Relaxed surfaces of Sr3GaN3 (P63/m)

Miller indices refer to the conventional cell with roughly a = 7.6 Å, c = 5.4 Å. A slab's termination, or an adsorbate's site, needn't be the most stable one. Unless it was free, the lattice is the bulk crystal's, which may come from another functional.

A (20-21) slab (8 Ga, 24 N and 24 Sr atoms), relaxed in r2SCAN:
56
Lattice="7.5712 0 0 3.7856 12.6463 0 0 0 27.6083" pbc="T T F"
Sr 6.172 2.746 7.937
N 0.876 2.329 8.602
N 6.011 4.635 9.424
N 3.38 6.486 9.431
Sr 8.636 4.734 9.482
Sr 9.439 8.171 9.46
Ga 4.143 4.815 9.575
Sr 3.033 1.524 9.662
Ga 7.604 1.216 9.847
N 5.692 1.247 9.93
Sr 4.796 10.761 10.006
Sr 5.789 7.044 10.538
N 3.112 3.71 10.841
N 10.22 10.015 10.929
N 1.131 0.293 11.118
N 8.233 6.863 11.202
Sr 5.511 3.295 11.628
N 5.635 9.405 11.956
Sr 9.85 12.446 11.989
Ga 3.762 9.202 12.226
Sr 2.943 5.978 12.331
Sr 8.299 9.199 12.414
Sr 1.378 2.641 12.67
Ga 7.513 5.876 12.66
N 5.618 5.752 12.842
Sr 5.937 11.794 13.265
N 6.5 2.026 13.676
N 2.996 8.34 13.719
N 8.642 5.045 13.933
N 8.361 11.377 13.889
Sr 5.42 7.923 14.343
N 1.953 1.319 14.767
Ga 7.629 1.195 14.948
Sr 6.193 4.43 14.939
Sr 10.629 10.518 15.195
Sr 4.628 1.092 15.277
Ga 7.595 10.516 15.383
Sr 9.078 7.272 15.619
N 5.722 10.312 15.653
Sr 2.06 3.775 15.98
N 6.909 0.208 16.406
N 6.44 6.778 16.491
N 8.708 9.702 16.679
N 4.459 3.361 16.767
Sr 1.782 0.027 17.07
Sr 6.561 8.956 17.603
N 1.88 5.824 17.678
Ga 7.539 5.855 17.761
Sr 4.538 5.547 17.946
Ga 3.429 2.256 18.034
Sr 6.506 2.337 18.127
Sr 9.489 11.546 18.149
N 4.191 0.585 18.177
N 1.56 2.435 18.185
N 6.696 4.742 19.006
Sr 1.399 4.325 19.671

A (11-20) slab (6 Ga, 18 N and 18 Sr atoms), relaxed in r2SCAN:
42
Lattice="5.4069 0 0 0 13.1137 0 0 0 26.7568" pbc="T T F"
Ga 4.055 10.884 7.947
N 4.055 9.152 8.33
Sr 1.352 8.982 8.544
N 4.055 12.503 8.694
Sr 1.352 12.808 8.924
Sr 1.352 4.242 9.093
N 4.055 4.468 9.587
N 1.352 1.917 9.739
Sr 4.055 1.898 9.736
Sr 4.055 6.9 10.01
N 1.352 7.277 10.299
N 1.352 10.531 10.671
Sr 4.055 10.899 10.868
Ga 4.055 4.308 11.489
Ga 1.352 8.773 11.475
Sr 1.352 2.278 12.29
N 4.055 2.603 12.318
N 4.055 5.955 12.493
Sr 1.352 6.019 12.721
Sr 1.352 11.315 13.162
N 1.352 8.565 13.367
N 4.055 11.106 13.39
Sr 4.055 8.356 13.594
Sr 4.055 0.538 14.035
N 1.352 0.602 14.264
N 1.352 3.954 14.439
Sr 4.055 4.279 14.466
Ga 1.352 2.249 15.268
Ga 4.055 10.898 15.281
Sr 1.352 8.771 15.889
N 4.055 9.139 16.086
N 4.055 12.394 16.458
Sr 1.352 12.77 16.747
N 4.055 4.64 17.018
Sr 1.352 4.659 17.021
N 1.352 2.089 17.17
Sr 4.055 2.315 17.664
Sr 4.055 6.863 17.833
N 1.352 7.168 18.063
Sr 4.055 10.689 18.213
N 1.352 10.519 18.427
Ga 1.352 8.787 18.81

A (30-31) slab (12 Ga, 36 N and 36 Sr atoms), relaxed in r2SCAN:
84
Lattice="7.5712 0 0 3.7856 17.4958 0 0 0 29.4399" pbc="T T F"
Sr 9.979 15.976 7.993
Sr 1.988 4.253 8.769
N 4.663 15.658 8.753
N 3.381 2.45 8.994
N 6.023 0.582 9.144
Sr 1.073 0.736 9.201
Ga 4.166 0.813 9.306
Sr 6.827 14.987 9.85
Sr 5.767 3.271 9.908
N 2.472 6.306 10.102
Ga 3.828 14.634 10.073
N 9.484 14.699 10.167
N 8.226 3.039 10.581
Sr 9.381 8.561 10.658
N 6.924 17.335 10.694
Sr 4.831 11.491 10.773
Ga 3.723 5.609 11.317
N 5.602 5.571 11.292
N 4.906 13.832 11.45
Sr 9.328 17.042 11.497
Sr 8.231 5.427 11.627
N 2.709 10.693 11.75
Sr 2.957 2.334 11.824
Ga 7.496 2.227 12.138
Sr 5.796 7.954 12.164
N 5.61 2.147 12.382
Sr 9.886 13.542 12.375
Sr 5.197 16.561 12.601
N 8.213 7.853 12.758
N 2.896 4.869 12.94
N 5.653 10.523 12.987
Ga 3.78 10.339 13.278
Sr 8.345 10.385 13.421
N 1.072 1.54 13.508
Sr 5.278 4.48 13.632
N 10.309 15.946 13.624
Sr 5.942 13.089 13.771
Sr 2.899 7.201 14.188
Ga 7.493 7.197 14.417
N 8.367 12.788 14.517
Sr 6.235 1.181 14.626
N 5.598 7.103 14.562
Sr 1.337 3.93 14.814
N 2.99 9.819 14.923
N 5.759 15.504 14.878
Ga 3.864 15.41 15.022
Sr 8.458 15.405 15.252
Sr 5.414 9.517 15.669
Sr 2.293 0.631 15.808
N 8.619 6.661 15.816
N 6.499 3.571 15.932
Sr 3.012 12.221 16.019
Ga 7.577 12.268 16.162
N 4.675 0.242 16.5
N 5.704 12.084 16.453
N 10.715 14.754 16.681
Sr 6.16 6.046 16.839
N 1.961 2.964 17.058
Sr 9.042 9.065 17.065
Ga 7.646 2.884 17.302
Sr 5.561 14.653 17.276
Sr 4.614 2.777 17.616
N 8.648 11.913 17.69
Sr 10.697 17.18 17.812
Sr 2.029 5.565 17.943
N 6.451 8.775 17.99
N 5.754 17.036 18.147
Ga 7.634 16.998 18.123
N 4.433 5.271 18.746
Sr 6.525 11.115 18.667
Sr 9.547 14.046 18.782
N 6.916 2.072 18.859
N 1.873 7.908 19.273
N 8.885 16.301 19.338
Ga 7.529 7.973 19.367
Sr 1.804 1.84 19.532
Sr 4.529 7.62 19.59
Ga 3.405 4.298 20.134
Sr 6.498 4.375 20.239
N 1.548 4.529 20.295
N 4.19 2.661 20.446
Sr 5.583 0.858 20.671
N 6.694 6.949 20.687
Sr 8.949 6.631 21.447

A (10-12) slab (10 Ga, 30 N and 30 Sr atoms), relaxed in r2SCAN:
70
Lattice="7.5712 0 0 0 14.1846 0 0 0 28.256" pbc="T T F"
Sr 1.006 8.819 7.827
N 6.502 7.839 8.395
Ga 7.545 6.318 8.726
N 1.876 6.577 8.743
Sr 4.546 6.442 8.808
Sr 6.09 13.88 8.757
N 0.766 13.192 9.129
N 6.697 4.821 9.499
Ga 7.533 11.556 9.517
Sr 2.938 11.952 9.564
N 5.612 11.612 9.654
Sr 1.57 4.177 9.796
N 1.101 10.11 10.019
Sr 5.169 3.085 10.373
Sr 6.025 9.219 10.448
N 2.807 2.098 10.731
N 5.765 0.724 11.065
Sr 2.065 7.881 11.075
Sr 0.909 0.464 11.198
Ga 3.851 0.582 11.179
N 4.506 7.215 11.358
N 3.043 13.156 11.846
Sr 6.721 5.834 11.971
N 1.833 5.418 12.139
Ga 3.732 5.617 12.052
Sr 5.467 12.434 12.165
N 4.882 4.211 12.659
Sr 1.32 11.123 12.667
Sr 2.443 3.152 13.117
N 6.448 10.148 13.116
Sr 5.997 1.859 13.611
N 1.867 8.833 13.639
Ga 7.531 8.696 13.706
Sr 4.557 8.554 13.773
N 0.842 1.147 13.896
N 6.73 7.097 14.36
Ga 0.04 13.733 14.55
Sr 3.014 13.875 14.483
Sr 1.574 6.385 14.645
N 5.704 13.596 14.617
Sr 5.128 5.092 15.139
N 1.123 12.281 15.14
N 2.689 4.033 15.597
Sr 6.251 11.305 15.589
N 5.738 2.826 16.117
Sr 2.104 9.994 16.091
Ga 3.839 2.627 16.205
Sr 0.85 2.41 16.285
N 4.529 9.273 16.41
N 3.065 1.029 16.898
Ga 3.721 7.662 17.077
Sr 6.662 7.78 17.059
Sr 5.506 0.363 17.181
N 1.807 7.52 17.191
N 4.764 6.146 17.525
Sr 1.546 13.21 17.808
Sr 2.403 5.159 17.883
N 6.47 12.318 18.237
Sr 6.001 4.067 18.46
N 1.96 10.817 18.602
Sr 4.633 10.477 18.692
Ga 0.038 10.872 18.739
N 0.875 3.423 18.757
N 6.805 9.237 19.127
Sr 3.025 1.802 19.448
N 5.695 1.667 19.513
Ga 0.026 1.926 19.53
Sr 1.481 8.549 19.5
N 1.07 0.405 19.861
Sr 6.565 13.609 20.429

A (10-11) slab (6 Ga, 18 N and 18 Sr atoms), relaxed in r2SCAN:
42
Lattice="7.5712 0 0 3.7856 8.4986 0 0 0 27.6119" pbc="T T F"
Sr 6.094 1.064 7.88
N 0.798 0.537 8.4
Sr 4.789 4.767 8.441
N 2.822 3.888 9.327
Sr 6.763 7.994 9.253
Ga 3.778 7.654 9.355
N 9.435 7.706 9.446
N 5.754 2.755 9.71
Ga 3.875 2.544 10.047
Sr 8.455 2.551 9.977
N 4.931 6.444 10.272
Sr 9.844 5.676 10.958
N 3.075 1.194 11.128
Sr 5.499 0.663 11.632
Sr 5.93 4.569 11.867
N 8.354 3.993 12.36
Sr 5.147 8.096 12.458
N 10.263 7.258 13.173
Sr 2.973 2.78 13.321
Ga 7.568 2.657 13.461
N 5.663 2.519 13.563
N 5.694 6.182 14.049
Ga 3.788 6.043 14.151
Sr 8.384 5.921 14.291
N 1.094 1.442 14.438
Sr 6.21 0.605 15.154
N 3.003 4.707 15.252
Sr 5.427 4.132 15.745
Sr 5.858 8.037 15.98
N 8.282 7.507 16.484
Sr 1.512 3.025 16.654
N 6.426 2.257 17.34
Sr 2.902 6.15 17.635
Ga 7.482 6.156 17.565
N 5.603 5.945 17.902
N 1.922 0.995 18.166
Ga 7.578 1.047 18.257
N 8.535 4.813 18.285
Sr 4.594 0.707 18.359
Sr 6.568 3.934 19.171
N 10.558 8.164 19.211
Sr 5.262 7.637 19.732

A (11-22) slab (10 Ga, 30 N and 30 Sr atoms), relaxed in r2SCAN:
70
Lattice="9.3036 0 0 0 13.1137 0 0 0 27.6569" pbc="T T F"
Sr 6.066 9.117 7.929
Sr 0.77 8.843 8.466
N 0.77 11.219 8.575
Sr 0.33 0.397 8.824
N 4.753 7.237 8.934
N 4.565 10.37 9.261
Ga 8.422 11.016 9.445
Ga 3.779 8.703 9.538
N 7.863 9.218 9.7
Sr 3.365 2.389 10.135
N 7.744 12.636 10.177
Sr 2.932 6.016 10.265
Sr 2.631 11.324 10.343
N 2.159 8.471 10.513
Sr 6.59 6.887 10.637
Sr 6.993 1.925 10.835
N 7.046 4.427 10.825
N 1.791 0.663 10.884
N 1.708 3.849 11.183
Sr 6.059 10.938 11.175
Ga 0.897 2.187 11.622
Ga 5.434 4.329 11.709
Sr 0.139 8.929 12.035
N 4.795 2.541 12.113
N 4.493 5.894 12.282
Sr 8.912 4.747 12.419
Sr 9.095 12.602 12.478
N 8.686 2.002 12.738
Sr 3.734 8.447 12.844
N 3.952 11.115 12.773
N 7.967 7.197 13.133
Sr 3.5 0.453 13.177
N 7.719 10.505 13.345
Sr 3.022 4.181 13.422
Ga 7.067 8.763 13.77
Ga 2.421 10.907 13.887
Sr 6.466 2.376 14.235
N 1.77 9.166 14.312
Sr 5.988 6.103 14.48
N 1.521 12.473 14.524
Sr 5.754 11.224 14.812
N 0.802 4.555 14.919
N 5.536 8.556 14.883
Sr 0.577 1.81 15.238
Sr 0.394 7.069 15.179
N 4.996 0.663 15.375
N 4.693 4.015 15.543
Sr 0.046 10.741 15.622
Ga 4.054 2.228 15.948
Ga 8.591 4.369 16.035
N 7.78 2.707 16.474
Sr 3.43 8.732 16.482
N 2.443 2.13 16.832
Sr 2.495 4.632 16.822
N 7.697 5.894 16.773
Sr 2.899 12.783 17.02
N 7.329 11.2 17.144
Sr 6.858 8.347 17.314
Sr 6.556 0.54 17.392
Sr 6.124 4.168 17.521
N 1.744 7.034 17.48
N 1.625 10.453 17.957
Ga 5.709 10.968 18.119
Ga 1.066 8.654 18.212
N 4.923 9.3 18.396
N 4.735 12.433 18.723
Sr 9.158 6.159 18.833
N 8.718 8.451 19.082
Sr 8.719 10.827 19.19
Sr 3.423 10.554 19.728

A (12-30) slab (10 Ga, 30 N and 30 Sr atoms), relaxed in r2SCAN with the first 20 atoms held:
70
Lattice="5.4069 0 0 0 20.0315 0 0 0 26.9652" pbc="T T F"
Sr 1.352 3.89 11.358
Sr 4.055 10.121 11.529
Ga 1.352 17.17 11.83
Ga 4.055 12.877 12.657
Sr 1.352 19.927 12.958
Sr 4.055 6.125 13.129
N 1.352 5.844 13.194
N 4.055 19.842 13.234
Sr 4.055 2.355 13.311
N 4.055 14.619 13.443
N 1.352 2.551 13.522
Sr 1.352 14.815 13.654
N 1.352 17.36 13.732
Sr 1.352 11.044 13.836
N 4.055 11.326 13.771
Sr 4.055 17.275 14.007
Ga 1.352 4.292 14.309
Ga 4.055 0 15.135
Sr 1.352 7.049 15.436
Sr 4.055 13.28 15.608
Sr 1.352 5.451 7.939
Ga 4.055 18.602 7.922
N 4.055 0.305 8.342
Sr 4.055 12.093 8.298
N 4.055 5.534 8.364
Sr 4.055 7.954 8.416
N 1.352 11.627 8.353
Sr 1.352 0.73 8.455
N 1.352 8.136 8.627
N 4.055 16.994 8.692
N 1.352 3.046 8.901
Sr 4.055 3.054 8.875
Sr 1.352 16.844 8.905
Ga 1.352 9.936 9.218
Ga 4.055 5.68 10.253
Sr 1.352 12.67 10.55
N 4.055 12.73 10.718
N 1.352 18.731 10.705
Sr 4.055 15.228 10.832
Sr 4.055 19.21 10.765
N 4.055 7.441 10.994
N 1.352 15.487 10.988
Sr 1.352 7.67 11.173
N 1.352 10.185 11.209
N 4.055 4.139 11.355
N 1.352 13.031 15.61
N 4.055 6.985 15.756
Sr 4.055 9.5 15.792
N 4.055 1.683 15.978
N 1.352 9.729 15.971
Sr 1.352 1.942 16.134
N 1.352 4.439 16.248
Sr 1.352 17.992 16.2
N 4.055 18.47 16.26
Sr 4.055 4.5 16.415
Ga 1.352 11.49 16.712
Ga 4.055 7.234 17.747
Sr 4.055 0.326 18.061
Sr 1.352 14.116 18.09
N 4.055 14.123 18.064
N 1.352 0.176 18.273
N 4.055 9.034 18.338
Sr 1.352 9.216 18.549
Sr 4.055 16.44 18.51
N 4.055 5.543 18.612
N 1.352 11.636 18.601
N 1.352 16.864 18.623
Sr 1.352 5.077 18.668
Sr 4.055 11.719 19.026
Ga 1.352 18.599 19.043
